Relaxed point defects in NbRhPd2 (I4/mmm)

Each is one defect in a periodic cell, named by the atoms that it adds and removes. Nearby atoms may have rearranged, and its site needn't be the most stable one. Unless it was free, the lattice is the bulk crystal's, which may come from another functional.

One Nb vacancy (Nb15Pd32Rh16), relaxed in r2SCAN:
63
Lattice="7.7002 7.7002 0 0 -7.7002 8.1061 15.4004 -15.4004 16.2122" pbc="T T T"
Rh 1.941 1.941 0
Nb 3.85 3.85 0
Rh 5.759 5.759 0
Rh 0 -3.85 4.053
Rh 3.85 -3.85 4.053
Nb 5.78 -1.921 4.061
Rh 3.85 0 4.053
Rh 7.7 0 4.082
Nb 5.78 1.921 4.061
Nb 9.621 1.921 4.061
Pd 5.775 -3.857 6.068
Pd 1.925 -3.843 6.068
Pd 3.843 -1.925 6.068
Pd 7.7 -1.921 6.076
Pd 5.78 0 6.076
Pd 9.621 0 6.076
Pd 7.7 1.921 6.076
Pd 11.557 1.925 6.068
Nb 3.836 -7.7 8.106
Nb 7.7 -7.7 8.106
Rh 5.772 -5.772 8.106
Rh 9.628 -5.772 8.106
Nb 11.55 -3.85 8.106
Nb 7.7 -3.836 8.106
Rh 9.641 -1.941 8.106
Rh 13.472 -1.928 8.106
Pd 3.857 -9.625 10.144
Pd 7.7 -9.62 10.132
Pd 5.781 -7.7 10.132
Pd 9.62 -7.7 10.132
Pd 7.7 -5.781 10.132
Pd 11.544 -5.775 10.144
Pd 9.625 -3.857 10.144
Pd 13.475 -3.843 10.144
Rh 7.7 -11.55 12.159
Rh 11.55 -11.55 12.159
Nb 9.621 -9.621 12.167
Rh 11.55 -7.7 12.159
Nb 13.48 -5.78 12.152
Pd 9.625 -11.557 14.174
Pd 13.475 -11.544 14.174
Pd 11.557 -9.625 14.174
Pd 15.4 -9.62 14.186
Pd 13.481 -7.7 14.186
Pd 17.32 -7.7 14.186
Pd 15.4 -5.781 14.186
Pd 19.244 -5.775 14.174
Nb 11.564 -15.4 16.212
Rh 13.46 -13.46 16.212
Nb 15.4 -11.564 16.212
Rh 17.329 -9.628 16.212
Pd 15.4 -17.321 18.242
Pd 13.48 -15.4 18.242
Pd 17.321 -15.4 18.242
Pd 15.4 -13.48 18.242
Pd 11.544 -17.326 18.25
Pd 19.257 -13.475 18.25
Pd 21.175 -11.557 18.25
Pd 17.326 -11.544 18.25
Rh 15.4 -15.4 20.236
Nb 13.48 -17.321 20.258
Nb 17.321 -17.321 20.258
Nb 17.321 -13.48 20.258

One Rh vacancy (Nb16Pd32Rh15), relaxed in r2SCAN:
63
Lattice="7.7002 7.7002 0 0 -7.7002 8.1061 15.4004 -15.4004 16.2122" pbc="T T T"
Nb 3.85 3.85 0
Pd 3.849 1.923 2.022
Pd 5.778 3.851 2.022
Rh 3.85 -3.85 4.053
Nb 1.936 -1.936 4.053
Nb 5.775 -1.925 4.053
Rh 7.7 0 4.053
Nb 5.775 1.925 4.053
Nb 9.626 1.925 4.053
Pd 3.851 -5.778 6.084
Pd 5.778 -3.851 6.084
Pd 7.7 -1.927 6.076
Pd 5.773 0 6.076
Pd 9.627 0 6.076
Pd 7.7 1.927 6.076
Nb 3.85 -7.7 8.106
Rh 5.787 -5.787 8.101
Nb 7.7 -3.85 8.106
Nb 11.55 -3.85 8.106
Rh 9.614 -1.914 8.111
Pd 7.7 -9.627 10.136
Pd 5.773 -7.7 10.136
Pd 9.627 -7.7 10.136
Pd 7.7 -5.773 10.136
Pd 11.552 -5.778 10.128
Pd 13.478 -3.851 10.128
Pd 9.623 -3.849 10.128
Pd 11.549 -1.923 10.128
Rh 11.55 -11.55 12.159
Nb 9.626 -9.626 12.159
Nb 13.465 -9.636 12.159
Rh 11.559 -7.7 12.159
Nb 13.465 -5.765 12.159
Nb 17.336 -5.765 12.159
Rh 15.4 -3.859 12.159
Pd 15.4 -9.611 14.136
Pd 13.49 -7.7 14.136
Pd 17.311 -7.7 14.136
Pd 15.4 -5.79 14.136
Pd 11.549 -13.478 14.191
Pd 9.623 -11.552 14.191
Pd 13.478 -11.549 14.191
Pd 11.552 -9.623 14.191
Nb 11.55 -15.4 16.212
Nb 15.4 -15.4 16.24
Rh 9.614 -13.487 16.207
Rh 13.487 -13.487 16.217
Rh 17.314 -13.487 16.217
Nb 15.4 -11.55 16.212
Rh 13.487 -9.614 16.207
Rh 17.314 -9.614 16.207
Rh 21.187 -9.614 16.217
Nb 15.4 -7.7 16.184
Pd 17.323 -11.552 18.234
Pd 19.252 -9.623 18.234
Pd 15.4 -17.311 18.289
Pd 13.49 -15.4 18.289
Pd 17.311 -15.4 18.289
Pd 15.4 -13.49 18.289
Rh 15.4 -19.242 20.265
Rh 19.242 -15.4 20.265
Pd 17.323 -19.249 22.297
Pd 19.249 -17.323 22.297

One Pd vacancy (Nb16Pd31Rh16), relaxed in r2SCAN:
63
Lattice="7.7002 7.7002 0 0 -7.7002 8.1061 15.4004 -15.4004 16.2122" pbc="T T T"
Pd 5.779 3.846 2.027
Rh 3.844 -3.838 4.049
Rh 3.857 -0.012 4.049
Nb 1.945 -1.945 4.051
Nb 5.755 -1.905 4.051
Pd 7.7 1.925 6.047
Pd 1.932 -3.855 6.083
Pd 5.78 -3.844 6.076
Pd 3.85 -1.925 6.08
Pd 7.7 -1.908 6.094
Pd 9.632 0.004 6.083
Pd 11.567 1.925 6.066
Rh 5.768 -5.775 8.108
Nb 7.7 -3.838 8.109
Nb 11.53 -3.83 8.109
Rh 9.638 -1.932 8.11
Rh 13.463 -1.919 8.11
Nb 11.571 -0.02 8.109
Pd 3.85 -9.625 10.133
Pd 5.779 -7.696 10.133
Pd 9.621 -7.696 10.133
Pd 7.7 -5.775 10.133
Pd 11.573 -5.775 10.111
Pd 9.621 -3.854 10.133
Pd 13.522 -3.897 10.133
Pd 15.4 -1.947 10.154
Rh 15.4 -7.612 12.14
Nb 13.558 -5.775 12.125
Nb 17.242 -5.775 12.125
Rh 15.4 -3.938 12.14
Nb 9.645 -9.605 12.157
Rh 7.7 -7.708 12.157
Rh 11.544 -7.713 12.155
Nb 9.637 -5.775 12.156
Pd 7.7 -13.475 14.218
Pd 13.469 -11.555 14.189
Pd 9.621 -11.544 14.182
Pd 11.55 -9.625 14.186
Pd 15.4 -9.642 14.2
Pd 13.48 -7.707 14.182
Pd 17.321 -7.707 14.182
Pd 19.234 -5.775 14.172
Nb 15.4 -15.317 16.246
Rh 9.633 -13.475 16.214
Rh 13.563 -13.475 16.231
Rh 17.238 -13.475 16.231
Nb 15.4 -11.633 16.246
Nb 19.271 -11.53 16.215
Rh 17.338 -9.619 16.217
Rh 21.163 -9.632 16.217
Nb 15.4 -7.712 16.215
Nb 19.23 -7.72 16.215
Pd 11.55 -17.325 18.239
Pd 13.522 -15.354 18.239
Pd 17.279 -15.354 18.239
Pd 19.228 -13.475 18.218
Pd 17.279 -11.597 18.239
Pd 15.4 -17.303 18.26
Rh 11.557 -19.238 20.261
Rh 15.4 -19.243 20.264
Nb 13.455 -17.346 20.263
Nb 21.164 -13.475 20.262
Pd 21.169 -15.396 22.295
